Relaxed point defects in Li7NbO6 (R3)

Each is one defect in a periodic cell, named by the atoms that it adds and removes. Nearby atoms may have rearranged, and its site needn't be the most stable one. Unless it was free, the lattice is the bulk crystal's, which may come from another functional.

O in place of one Li atom (Li41Nb6O37, charge -1), loosely relaxed in r2SCAN:
84
Lattice="-2.758 7.9618 -4.8586 -5.5161 6.3694 4.8586 5.5161 6.3694 4.8586" pbc="T T T"
Li -3.762 9.369 -3.073
Li -1.871 9.853 -1.607
Li -4.247 11.094 -1.569
Li -1.53 6.352 -1.53
O -3.667 9.334 -1.139
O -0.645 11.283 -1.101
O -3.82 12.925 -1.06
O -0.928 4.626 -1.038
O -1.082 8.183 -1.047
O 1.977 12.243 -0.428
Li -5.441 9.505 -0.036
Li 0.027 9.494 0.012
Nb 0.074 3.273 0.106
Li -2.755 4.93 0.067
Nb -2.792 8.006 0.135
Nb -5.451 12.715 0.154
Nb -0.028 12.663 0.196
O -4.462 8.061 1.166
O 0.841 1.786 1.267
O -2.051 6.551 1.326
O -4.678 11.274 1.33
O -4.562 14.12 1.306
O 0.823 14.175 1.253
O -1.544 3.289 1.357
O 0.901 4.628 1.383
O 1.152 8.023 1.356
O -1.954 9.311 1.393
O -1.564 12.724 1.398
O -6.967 12.784 1.435
O 0.645 11.251 1.462
Li 2.223 12.731 1.63
Li 2.162 3.202 1.773
Li -0.994 5.086 1.828
Li -0.663 7.91 1.822
Li -6.536 10.932 1.832
Li -3.351 12.68 1.822
Li -6.477 14.607 1.799
Li -1.063 14.589 1.814
Li -3.78 15.697 1.828
Li -3.923 6.311 1.933
Li 1.717 9.812 1.86
Li -1.132 10.871 1.942
Li 1.822 6.171 1.969
Li -3.86 9.707 1.955
Li 0.736 14.146 3.233
Li 0.723 4.621 3.301
Li -1.977 6.699 3.32
Li 1.166 7.904 3.306
Li 3.471 9.496 3.321
Li -4.671 11.531 3.27
Li 0.869 11.475 3.336
Li -4.78 14.131 3.283
Li -1.889 16.256 3.336
Li -4.316 17.34 3.295
Li -2.104 9.316 3.417
Li -1.512 12.685 3.378
O 2.102 12.866 3.744
O -3.665 6.035 3.826
O -0.686 8.075 3.831
O 1.665 9.722 3.831
O -3.432 12.875 3.757
O -1.103 14.534 3.774
O -3.732 15.666 3.792
O -0.608 17.585 3.807
O 1.726 6.162 3.935
O 4.738 8.221 3.86
O -3.837 9.899 3.852
O -0.966 10.913 3.882
Li 3.39 7.082 4.351
Li -5.167 6.841 4.539
Li -0.081 6.397 4.791
Li -2.821 11.314 4.826
Nb 0.033 9.585 5.034
Nb -2.742 14.362 5.01
O -1.987 12.902 6.048
O 0.812 8.175 6.223
O 0.901 10.981 6.193
O -1.918 15.736 6.213
O -1.546 9.62 6.27
Li -0.995 11.498 6.587
Li 2.19 9.548 6.685
Li -0.664 14.262 6.839
Li 0.785 10.914 8.159
O -1.117 11.826 8.457

O in place of one Li atom (Li41Nb6O37, charge -3), loosely relaxed in r2SCAN:
84
Lattice="-2.758 7.9618 -4.8586 -5.5161 6.3694 4.8586 5.5161 6.3694 4.8586" pbc="T T T"
Li -3.85 9.29 -3.346
Li -1.613 6.37 -1.664
Li -1.908 9.733 -1.715
Li -4.212 11.036 -1.594
O -3.673 9.293 -1.208
O -0.971 4.667 -1.061
O -0.789 11.164 -1.065
O -1.118 8.135 -1.039
O -6.098 11.219 -1.001
O -3.754 12.871 -1.028
O 1.6 12.481 -0.595
Li -5.415 9.441 -0.085
Li -0.111 9.57 0.013
Li -2.806 14.294 0.033
Li -2.774 4.919 0.115
Nb -2.79 7.984 0.133
Nb -0.068 3.355 0.18
Nb -0.139 12.594 0.228
Nb -5.343 12.655 0.185
O -4.46 8.19 1.087
O 0.823 1.871 1.267
O -7.033 12.678 1.316
O 0.724 14.067 1.336
O -1.621 3.453 1.45
O 0.867 4.675 1.403
O -2.084 6.566 1.405
O 1.137 7.951 1.405
O -1.946 9.296 1.414
O -4.636 11.276 1.44
Li 2.155 12.652 1.391
O -4.498 14.065 1.419
Li -6.492 14.626 1.352
O -1.96 16.123 1.416
O 0.578 11.15 1.457
O -1.662 12.714 1.508
Li 2.122 3.194 1.786
Li -6.542 10.879 1.819
Li -0.998 5.153 1.899
Li -4.061 6.261 1.909
Li -0.657 7.941 1.88
Li 1.656 9.741 1.856
Li -1.073 14.567 1.887
Li -3.792 15.693 1.883
Li 1.777 6.164 1.956
Li -3.813 9.716 1.955
Li -1.19 10.856 1.998
Li -3.384 12.686 1.967
Li 0.761 14.113 3.216
Li 0.732 4.539 3.27
Li -1.862 6.667 3.344
Li 3.395 9.467 3.326
Li 0.861 11.431 3.321
Li -4.683 11.481 3.322
Li -4.853 14.134 3.297
Li -4.376 17.369 3.334
Li 1.27 7.835 3.399
Li -1.535 12.654 3.45
Li -1.932 16.293 3.406
Li -2.127 9.24 3.48
O 1.611 9.679 3.759
O -3.507 12.842 3.811
O 2.078 12.827 3.804
O -1.132 14.52 3.824
O -3.77 15.667 3.845
O 1.796 6.042 3.881
Li 4.03 6.54 3.938
O -0.643 8.002 3.855
O -3.929 9.751 3.86
O -1.022 10.858 3.893
Li -2.196 19.375 3.91
Li -4.671 7.527 3.961
O -3.374 6.242 4.196
O 4.477 8.31 4.195
Li -2.802 11.253 4.887
Nb -2.79 14.318 5.04
Nb 0.041 9.567 5.054
O 1.012 10.923 6.007
O -2.081 12.79 5.979
O -1.566 9.608 6.284
O -1.942 15.669 6.262
Li -0.858 11.556 6.714
Li 2.124 9.617 6.796
Li -0.626 14.112 6.753
O -0.032 12.752 7.735

O in place of one Li atom (Li41Nb6O37, charge -2, atomic moments summing to 0.9 μB), loosely relaxed in r2SCAN:
84
Lattice="-2.758 7.9618 -4.8586 -5.5161 6.3694 4.8586 5.5161 6.3694 4.8586" pbc="T T T"
Li -3.806 9.261 -3.282
Li -1.568 6.341 -1.672
Li -1.906 9.718 -1.718
Li -4.192 10.99 -1.61
O -3.663 9.252 -1.228
O -0.941 4.661 -1.072
O -1.115 8.102 -1.087
O -0.805 11.135 -1.077
O -3.748 12.837 -1.059
O -6.032 11.138 -0.988
O 1.535 12.514 -0.831
Li -0.096 9.49 -0.029
Li -2.761 14.251 0.012
Li -2.885 4.932 0.096
Nb -2.785 7.954 0.116
Nb -5.341 12.613 0.139
Nb -0.061 3.371 0.17
Nb -0.109 12.557 0.185
O -4.454 8.13 1.081
O 0.817 1.829 1.222
O -7.085 12.683 1.255
O 0.767 14.058 1.272
O -1.625 3.369 1.396
O 0.849 4.655 1.383
O -2.079 6.541 1.372
O 1.142 7.965 1.393
O -1.936 9.276 1.37
O 0.628 11.193 1.429
O -4.642 11.273 1.435
O -1.665 12.729 1.438
O -4.536 14.039 1.385
O -1.96 16.165 1.415
Li -6.484 14.573 1.485
Li 2.115 12.675 1.688
Li 2.101 3.166 1.767
Li 1.661 9.747 1.849
Li -6.545 10.883 1.78
Li -1.049 14.591 1.827
Li -3.789 15.656 1.838
Li -1.042 5.112 1.886
Li -0.645 7.935 1.877
Li -3.817 9.69 1.927
Li -1.191 10.855 1.942
Li -3.385 12.682 1.941
Li 1.763 6.176 1.952
Li -4.019 6.305 2.059
Li 0.732 14.105 3.207
Li 0.738 4.537 3.265
Li 3.385 9.514 3.295
Li -4.627 11.444 3.314
Li 0.815 11.428 3.314
Li -4.829 14.096 3.289
Li -4.397 17.306 3.282
Li -1.807 6.659 3.351
Li 1.253 7.873 3.417
Li -2.091 9.261 3.448
Li -1.54 12.663 3.373
Li -1.938 16.294 3.407
O 2.086 12.808 3.734
O -3.921 9.686 3.848
O 1.614 9.742 3.811
O -1.011 10.875 3.848
O -3.469 12.815 3.814
O -1.131 14.501 3.795
O -3.77 15.632 3.822
O 1.794 6.057 3.876
O -0.637 8.028 3.867
O 4.523 8.309 4.019
O -3.37 6.164 4.056
Li 3.801 6.639 4.053
Li -4.418 7.668 4.098
Li -2.324 19.582 4.321
Li 0.101 15.778 4.753
Li -2.676 11.26 4.921
Nb -2.771 14.302 5.029
Nb 0.015 9.613 5.087
O -2.044 12.811 6.048
O 0.908 11.005 6.128
O -1.615 9.599 6.234
O -1.947 15.689 6.226
Li 2.098 9.654 6.826
Li -0.649 14.211 6.762
Li -0.918 11.552 6.975
O -0.078 12.984 7.972

O in place of one Nb atom (Li42Nb5O37, charge +1, atomic moments summing to 1.7 μB), loosely relaxed in r2SCAN:
84
Lattice="-2.758 7.9618 -4.8586 -5.5161 6.3694 4.8586 5.5161 6.3694 4.8586" pbc="T T T"
Li -2.821 8.059 -4.716
O -2.141 9.747 -3.301
Li -4.015 9.483 -3.055
Li -1.044 8.281 -2.867
Li -4.408 11.266 -1.609
Li -1.674 6.411 -1.244
O -3.864 9.579 -1.109
O -0.905 4.589 -0.954
Li -1.917 9.72 -1.004
O -0.589 11.27 -0.981
O -3.913 12.982 -0.996
O -0.878 8.128 -0.864
Li 0.167 9.683 -0.027
Nb 0.067 12.815 0.136
Li -2.747 14.309 0.058
Nb 0.011 3.281 0.226
Nb -5.555 12.766 0.294
O -3.074 7.375 0.824
Li -3.482 9.796 0.801
Li -0.63 7.8 1.055
O -1.652 9.4 1.064
O -1.722 3.363 1.312
O 1.275 7.893 1.339
O -4.721 11.173 1.295
O 0.852 11.31 1.323
O -1.561 12.833 1.328
O 0.937 14.122 1.389
O -1.989 16.097 1.388
O 0.814 4.578 1.474
O -2.244 6.574 1.542
O -4.21 7.757 1.508
O -4.584 14.042 1.477
O -7.05 12.772 1.612
Li -1.022 10.987 1.717
Li 1.815 9.761 1.803
Li -3.331 12.634 1.823
Li 2.164 12.65 1.809
Li -1.046 5.061 1.916
Li 1.805 6.08 1.864
Li -0.944 14.61 1.887
Li -3.842 15.667 1.923
Li 2.08 3.09 1.971
Li -6.584 10.951 2.012
Li -2.028 9.316 3.091
Li 1.078 7.842 3.228
Li 0.753 11.177 3.177
Li -4.543 11.282 3.216
Li -1.473 12.674 3.248
Li 3.687 6.719 3.323
Li -1.907 16.263 3.317
Li 0.682 4.537 3.422
Li -4.68 14.026 3.394
Li 0.952 14.235 3.371
Li -4.164 17.465 3.408
Li -1.994 6.712 3.511
Li -4.246 7.854 3.509
Li 3.433 9.324 3.457
O 1.864 6.149 3.811
O 1.599 9.623 3.804
O -0.974 10.879 3.77
O 1.832 12.585 3.841
O -0.768 17.736 3.825
O -0.752 8.032 3.872
O 4.881 8.094 3.892
O -3.298 12.772 3.859
O -0.947 14.5 3.879
O -3.6 15.652 3.873
O -3.79 19.334 3.852
O -3.829 9.653 3.991
O -3.725 6.228 4.177
Li -2.655 11.029 4.791
Li -0.267 16.189 4.881
Nb -0.067 9.467 5.022
Li 2.518 10.998 4.956
Nb -2.647 14.293 5.027
Li 0.226 12.566 5.27
O 0.78 10.966 6.121
O -1.703 12.926 6.208
O -1.834 15.718 6.25
O -1.633 9.577 6.263
Li 2.025 9.59 6.726
Li -1.066 11.294 6.815
Li -0.602 14.452 6.85
Li 0.864 11.269 8.033

O in place of one Nb atom (Li42Nb5O37, charge -1, atomic moments summing to 1.8 μB), loosely relaxed in r2SCAN:
84
Lattice="-2.758 7.9618 -4.8586 -5.5161 6.3694 4.8586 5.5161 6.3694 4.8586" pbc="T T T"
Li -2.805 8.095 -4.712
O -2.057 9.722 -3.468
Li -1.038 8.285 -2.854
Li -3.855 9.452 -2.861
Li -4.377 11.212 -1.54
Li -1.74 6.444 -1.224
O -3.911 9.56 -0.978
Li -2.067 9.626 -0.956
O -0.602 11.295 -1.003
O -3.898 12.969 -0.99
O -0.967 4.566 -0.948
O -0.887 8.146 -0.891
Li 0.086 9.714 -0.051
Nb 0.086 12.827 0.143
Li -2.763 14.291 0.074
Nb 0.02 3.209 0.226
Nb -5.566 12.771 0.298
O -3.075 7.347 0.814
Li -3.525 9.753 0.854
Li -0.685 7.809 1.008
O -1.631 9.45 1.126
O -1.683 3.294 1.347
O 1.233 7.889 1.325
O -4.739 11.234 1.342
O 0.838 11.321 1.283
O -1.553 12.854 1.345
O 0.955 14.15 1.367
O -1.982 16.106 1.411
O 0.814 4.569 1.45
O -2.18 6.573 1.547
O -4.578 14.067 1.468
O -4.205 7.73 1.571
O -7.072 12.794 1.586
Li -1.019 11.022 1.732
Li 1.762 9.752 1.786
Li -3.341 12.637 1.847
Li -1.071 5.024 1.898
Li 1.784 6.079 1.853
Li 2.131 12.67 1.908
Li -0.901 14.635 1.903
Li -3.837 15.681 1.921
Li 2.069 3.074 1.964
Li -6.606 10.957 2.001
Li -2.03 9.297 3.075
Li 1.041 7.829 3.211
Li 0.777 11.21 3.166
Li -4.609 11.302 3.247
Li 3.669 6.724 3.305
Li -1.454 12.68 3.287
Li -1.915 16.278 3.347
Li 0.691 4.533 3.405
Li 3.439 9.325 3.415
Li -4.704 14.044 3.391
Li -4.193 17.482 3.388
Li -1.986 6.686 3.472
Li -4.235 7.86 3.499
Li 0.998 14.246 3.47
O 1.848 6.158 3.812
O 4.865 8.09 3.822
O 1.585 9.595 3.791
O -0.973 10.858 3.763
O 1.812 12.555 3.816
O -0.783 17.756 3.835
O -0.761 8.015 3.914
O -3.837 9.688 3.946
O -3.32 12.772 3.851
O -1.005 14.499 3.868
O -3.627 15.676 3.872
O -3.712 6.227 4.153
Li -0.093 16.154 4.734
Li -2.681 11.017 4.776
Li 2.579 11.024 4.864
Nb -0.052 9.471 5.022
Nb -2.661 14.302 5.026
Li 0.561 12.588 5.302
O 0.799 10.948 6.135
O -1.77 12.926 6.207
O -1.634 9.591 6.258
O -1.879 15.718 6.25
Li 2.06 9.585 6.733
Li -1.051 11.324 6.775
Li -0.588 14.441 6.788
Li 0.869 11.272 8.037
O -1.035 11.383 8.682

O in place of one Nb atom (Li42Nb5O37, charge -3, atomic moments summing to 1.8 μB), loosely relaxed in r2SCAN:
84
Lattice="-2.758 7.9618 -4.8586 -5.5161 6.3694 4.8586 5.5161 6.3694 4.8586" pbc="T T T"
Li -2.743 7.999 -4.751
O -2.037 9.611 -3.585
Li -1.144 8.181 -2.768
Li -3.805 9.376 -2.836
Li -4.397 11.207 -1.592
Li -2.024 12.429 -1.45
O -0.931 4.463 -1.028
O -0.847 8.117 -0.981
O -3.927 9.607 -0.99
O -0.585 11.272 -0.974
O -3.836 12.918 -1.022
Li -1.731 6.514 -0.701
Li -2.109 9.404 -0.666
Li 0.052 9.615 -0.123
Li -2.792 14.301 0.028
Nb 0.03 3.123 0.172
Nb 0.081 12.791 0.195
Nb -5.549 12.851 0.18
O -3.316 7.99 0.769
Li -3.778 6.147 0.914
Li -3.564 9.999 0.903
Li -0.86 7.861 0.954
O -1.639 3.222 1.314
O -1.888 6.293 1.265
O 1.139 7.96 1.319
O -1.769 9.556 1.283
O -4.798 11.345 1.338
O -7.164 12.869 1.277
O 0.946 14.155 1.338
O 0.887 4.457 1.426
O 0.82 11.341 1.356
O -1.54 12.85 1.407
O -4.572 14.097 1.375
O -1.983 16.096 1.415
O -4.47 8.14 1.477
Li 1.691 9.775 1.846
Li -3.348 12.663 1.846
Li -0.94 4.939 1.882
Li 1.681 6.081 1.854
Li -1.013 11.027 1.874
Li -6.689 11.08 1.941
Li -3.849 15.695 1.892
Li 2.045 2.949 1.998
Li 2.152 12.73 2.03
Li -0.881 14.627 1.955
Li -1.882 6.626 3.119
Li -2.05 9.334 3.126
Li 1.003 7.829 3.211
Li -4.646 11.289 3.227
Li 3.594 6.675 3.337
Li 3.462 9.295 3.32
Li 0.822 11.311 3.313
Li -4.758 14.026 3.292
Li -1.914 16.271 3.342
Li -4.238 17.503 3.339
Li -4.256 7.876 3.357
Li -1.442 12.687 3.405
O 1.789 6.124 3.832
O 4.843 8.031 3.763
O 1.601 9.574 3.814
O -0.975 10.867 3.843
O -3.367 12.791 3.834
Li 1.041 14.182 3.801
O -3.66 15.699 3.829
O -0.757 17.732 3.786
O -3.637 6.226 3.861
O -0.771 8.014 3.93
O -3.835 9.671 3.912
O 1.949 12.538 3.856
O -1.067 14.529 3.914
Li 2.863 10.957 4.782
Li -0.117 16.158 4.784
Li -2.757 10.984 4.87
Nb -0.05 9.491 5.026
Nb -2.771 14.334 5.02
O 0.8 10.927 6.171
O -1.977 12.93 6.241
O -1.957 15.75 6.235
O -1.648 9.585 6.259
Li 2.084 9.569 6.693
Li -1.031 11.402 6.688
Li -0.729 14.347 6.712
Li 0.803 11.16 8.059
O -1.068 11.362 8.657

O in place of one Nb atom (Li42Nb5O37, charge -5), loosely relaxed in r2SCAN:
84
Lattice="-2.758 7.9618 -4.8586 -5.5161 6.3694 4.8586 5.5161 6.3694 4.8586" pbc="T T T"
O -2.002 9.558 -3.597
Li -1.128 8.185 -2.781
Li -3.74 9.319 -2.753
Li -4.388 11.137 -1.513
O -0.956 4.423 -1.008
O -0.817 8.256 -1.017
O -3.861 9.574 -0.955
O -0.58 11.308 -0.984
O -3.824 12.889 -0.982
Li -1.727 6.694 -0.669
Li -2.072 9.568 -0.577
Li 0.125 9.696 -0.177
Li -2.82 14.297 0.02
Li 0.02 0.1 0.07
Li -5.552 9.653 0.089
Nb 0.031 3.044 0.163
Nb 0.071 12.828 0.195
Nb -5.559 12.851 0.2
Li -0.829 8.134 0.947
Li -3.62 9.594 1.039
O -1.26 6.43 1.23
O 0.957 14.204 1.243
O -4.629 8.034 1.259
O 1.101 8.08 1.298
O -1.813 9.594 1.318
O -4.836 11.321 1.344
O -7.164 12.859 1.335
O -1.56 3.068 1.361
O 0.922 4.391 1.413
O 0.821 11.398 1.363
O -1.529 12.9 1.418
O -4.529 14.088 1.384
O -1.968 16.155 1.405
O -2.517 5.65 1.516
Li 1.499 6.134 1.734
Li -3.354 12.575 1.795
Li -0.943 4.802 1.899
Li 1.684 9.833 1.854
Li -1.027 11.029 1.864
Li -3.837 15.704 1.884
Li 2.02 2.903 2.005
Li -6.7 11.087 1.968
Li 2.133 12.824 2.048
Li -0.818 14.702 1.963
Li -1.898 6.607 3.058
Li -4.289 7.88 3.054
Li -2.071 9.35 3.105
Li 0.966 7.869 3.184
Li -4.682 11.255 3.223
Li 3.534 6.686 3.3
Li 3.436 9.302 3.346
Li 0.803 11.407 3.325
Li -4.753 14.046 3.273
Li -1.871 16.337 3.322
Li -4.238 17.553 3.293
Li 0.746 4.488 3.379
Li -1.496 12.715 3.4
O 1.749 6.144 3.803
O 4.783 8.007 3.775
O 1.58 9.636 3.811
O -3.414 12.814 3.839
O -3.649 15.771 3.807
O -0.756 17.793 3.764
O -0.78 8.035 3.945
O -3.86 9.644 3.866
O -0.992 10.909 3.854
O 1.977 12.632 3.85
O -1.153 14.573 3.872
O -3.663 6.275 3.967
Li 1.131 14.244 4.231
Li 2.793 11.112 4.669
Li -2.837 10.936 4.894
Nb -0.068 9.523 5.042
Nb -2.773 14.377 5.021
Li 1.434 12.703 5.72
O -1.696 9.574 6.241
O 0.663 10.972 6.185
O -2.075 12.957 6.237
O -1.994 15.775 6.251
Li 2.177 9.833 6.669
Li -1.117 11.432 6.666
Li -0.732 14.357 6.728
Li 0.791 11.257 8.04
O -1.095 11.388 8.616

O in place of one Nb atom (Li42Nb5O37, charge -2, atomic moments summing to 0.9 μB), loosely relaxed in r2SCAN:
84
Lattice="-2.758 7.9618 -4.8586 -5.5161 6.3694 4.8586 5.5161 6.3694 4.8586" pbc="T T T"
Li -2.797 8.07 -4.721
O -2.062 9.683 -3.54
Li -1.061 8.263 -2.82
Li -3.823 9.421 -2.831
Li -4.362 11.196 -1.547
Li -1.718 6.48 -1.255
O -0.974 4.535 -0.985
O -0.825 8.096 -0.993
O -3.919 9.545 -0.956
O -0.597 11.297 -1.004
O -3.89 12.959 -1.033
Li -2.101 9.4 -0.724
Li 0.065 9.658 -0.165
Li -2.775 14.281 0.075
Nb 0.01 3.19 0.21
Nb 0.075 12.806 0.158
Nb -5.564 12.786 0.271
O -2.957 7.58 0.886
Li -0.739 7.885 0.888
Li -3.596 9.826 0.928
O -1.677 3.295 1.34
O 1.18 7.915 1.318
O -1.762 9.505 1.261
O 0.811 11.307 1.293
O 0.812 4.554 1.44
O -4.762 11.269 1.357
O -1.543 12.854 1.38
O -4.529 14.059 1.399
O 0.949 14.147 1.365
O -1.976 16.119 1.419
O -2.173 6.615 1.541
O -7.098 12.79 1.496
O -4.19 7.826 1.587
Li 1.719 9.751 1.794
Li -1.03 11.018 1.807
Li -1.06 5.045 1.876
Li 1.741 6.09 1.866
Li -3.327 12.617 1.851
Li 2.121 12.656 1.934
Li -0.894 14.643 1.922
Li -3.839 15.687 1.899
Li 2.046 3.029 1.975
Li -6.627 10.968 1.966
Li -2.054 9.345 3.126
Li 0.998 7.83 3.209
Li 0.801 11.25 3.199
Li 3.633 6.714 3.323
Li 3.447 9.293 3.349
Li -4.634 11.317 3.259
Li -1.422 12.69 3.347
Li -4.712 14.024 3.311
Li -1.919 16.279 3.343
Li 0.688 4.5 3.396
Li -1.967 6.696 3.447
Li -4.206 17.5 3.362
Li -4.237 7.874 3.488
Li 1.028 14.194 3.534
O 1.813 6.148 3.825
O 4.859 8.076 3.784
O 1.586 9.581 3.792
O -0.962 10.872 3.811
O 1.891 12.528 3.793
O -3.326 12.777 3.841
O -3.636 15.687 3.849
O -0.767 17.741 3.823
O -1.035 14.514 3.889
O -0.775 8.023 3.954
O -3.844 9.708 3.958
O -3.706 6.228 4.098
Li 2.708 10.994 4.74
Li -0.104 16.128 4.706
Li -2.702 11.04 4.817
Nb -0.05 9.494 5.026
Nb -2.714 14.312 5.023
Li 1.031 12.571 5.413
O 0.796 10.941 6.18
O -1.878 12.925 6.232
O -1.906 15.717 6.244
O -1.643 9.593 6.264
Li 2.07 9.599 6.728
Li -1.047 11.36 6.744
Li -0.606 14.386 6.733
Li 0.84 11.233 8.068
O -1.052 11.383 8.677

O in place of one Nb atom (Li42Nb5O37, charge -4, atomic moments summing to 0.9 μB), loosely relaxed in r2SCAN:
84
Lattice="-2.758 7.9618 -4.8586 -5.5161 6.3694 4.8586 5.5161 6.3694 4.8586" pbc="T T T"
Li -2.697 8.015 -4.793
O -1.983 9.619 -3.581
Li -1.143 8.16 -2.775
Li -3.693 9.318 -2.766
Li -4.269 11.163 -1.564
O -0.895 4.443 -1.057
O -0.942 8.027 -1.001
O -0.618 11.353 -0.989
O -3.728 9.516 -0.943
Li -1.521 6.311 -0.699
Li -1.581 9.739 -0.643
Li -5.483 9.776 -0.054
Li -2.666 8.009 0.043
Nb -5.494 12.918 0.149
Nb 0.069 3.101 0.179
Nb 0.111 12.804 0.204
Li -3.447 10.174 0.797
Li -0.648 7.991 0.902
Li -3.617 6.074 1.007
O -4.522 7.631 1.101
O -1.815 6.466 1.248
O -7.148 12.88 1.2
O -1.588 3.237 1.332
O 1.219 7.909 1.333
O -1.854 9.458 1.295
O -4.72 11.478 1.334
O 0.967 14.199 1.313
O 0.896 4.495 1.416
O 0.867 11.435 1.399
O -1.539 12.863 1.387
O -4.595 14.186 1.374
O -1.921 16.092 1.399
O -4.643 8.935 1.577
Li 1.629 9.783 1.716
Li -0.948 5.016 1.825
Li -0.957 10.917 1.786
Li 1.723 6.101 1.852
Li -6.644 11.084 1.88
Li -3.358 12.771 1.87
Li -0.838 14.635 1.942
Li -3.775 15.726 1.889
Li 2.095 3.016 1.962
Li 2.208 12.806 2.065
Li -1.819 6.712 3.076
Li -2.041 9.342 3.126
Li -4.252 7.916 3.177
Li 1.065 7.856 3.208
Li -4.588 11.266 3.207
Li 3.621 6.66 3.324
Li 3.492 9.299 3.26
Li 0.897 11.372 3.324
Li -1.435 12.667 3.34
Li 0.763 4.566 3.365
Li -4.781 14.157 3.353
Li -1.83 16.256 3.353
Li -4.294 17.381 3.484
O -1.039 5.003 3.813
O 1.827 6.176 3.829
O -3.603 6.257 3.795
O 4.852 8.015 3.784
O 1.639 9.604 3.78
O -0.926 10.883 3.834
O -3.357 12.791 3.811
O -3.563 15.66 3.793
O -0.659 17.71 3.794
O -3.798 19.301 3.803
O -0.709 8.032 3.942
O 2.063 12.594 3.898
Li 0.913 14.118 3.904
O -1.014 14.503 3.888
O -3.776 9.681 3.989
Li 2.834 10.894 4.702
Li 0.051 6.384 4.87
Li -2.712 11.069 4.874
Nb -0.012 9.512 5.023
Nb -2.733 14.324 5.001
O 0.89 10.896 6.182
O -1.937 12.885 6.222
O -1.959 15.747 6.206
O -1.586 9.59 6.283
Li 2.152 9.544 6.711
Li -0.972 11.382 6.722
Li -0.705 14.331 6.726
Li 0.84 11.114 8.083

Li in place of one O atom (Li43Nb6O35, charge +1), relaxed in r2SCAN:
84
Lattice="-2.758 7.9618 -4.8586 -5.5161 6.3694 4.8586 5.5161 6.3694 4.8586" pbc="T T T"
O -2.041 9.75 -3.457
Li -3.747 9.253 -2.842
Li -1.525 6.318 -1.527
Li -1.914 9.889 -1.457
Li -4.268 11.073 -1.335
O -0.966 4.527 -1.031
O -1.109 8.15 -1.023
O -3.728 9.31 -0.963
O -0.667 11.27 -1.02
O -3.869 12.937 -1.024
Li -2.695 4.832 -0.062
Li 0.016 9.485 -0.007
Nb 0.029 3.161 0.166
Nb -2.747 7.963 0.204
Nb 0.008 12.723 0.19
Nb -5.522 12.794 0.187
O 1.123 8.044 1.322
O -4.769 11.343 1.342
O 0.825 4.544 1.392
O -1.994 6.537 1.366
O -4.365 8.014 1.391
O -1.88 9.337 1.365
O 0.801 11.375 1.398
O -7.143 12.847 1.365
O -1.607 12.759 1.365
O -4.65 14.137 1.374
O 0.788 14.21 1.356
Li -0.998 5.058 1.847
Li -3.848 6.139 1.85
Li 1.643 6.151 1.819
Li -0.652 7.919 1.838
Li 1.765 9.845 1.821
Li -3.772 9.853 1.816
Li -6.626 10.959 1.815
Li -3.396 12.689 1.836
Li 2.136 3.164 1.861
Li -1.061 10.913 1.865
Li 2.116 12.774 1.878
Li -6.537 14.634 1.871
Li -3.793 15.69 1.859
Li -1.119 14.484 1.979
Li 3.615 6.582 3.223
Li 1.153 7.926 3.216
Li 0.702 4.595 3.344
Li -1.925 6.674 3.327
Li -4.282 7.909 3.32
Li -2.033 9.342 3.331
Li 3.506 9.394 3.274
Li -4.698 11.445 3.322
Li -4.804 14.114 3.321
Li -1.871 16.236 3.338
Li -4.281 17.439 3.347
Li 0.878 11.439 3.364
Li -1.536 12.628 3.373
Li 0.693 14.123 3.4
O -3.738 6.154 3.83
O -0.671 8.05 3.831
O 1.691 9.666 3.84
O -3.842 9.773 3.793
O -0.927 10.887 3.847
O -3.434 12.83 3.817
O 2.087 12.841 3.828
O -3.696 15.682 3.812
O -0.675 17.633 3.845
O -3.874 19.279 3.838
O 1.847 6.243 3.88
O 4.716 8.041 3.918
O -1.104 14.479 3.857
Li 0 6.405 4.828
Li -2.762 11.179 4.824
Li 5.507 6.372 4.854
Li -0.03 15.936 4.894
Nb 0.015 9.55 5.034
Nb -2.764 14.332 5.015
Li 2.669 7.749 5.142
O 0.91 8.108 6.18
O -1.566 9.557 6.242
O 0.846 10.923 6.228
O -2.012 12.88 6.19
O -1.889 15.699 6.203
Li -1.013 11.383 6.677
Li -0.643 14.28 6.674
Li 2.151 9.642 6.786
Li 0.698 10.948 8.224
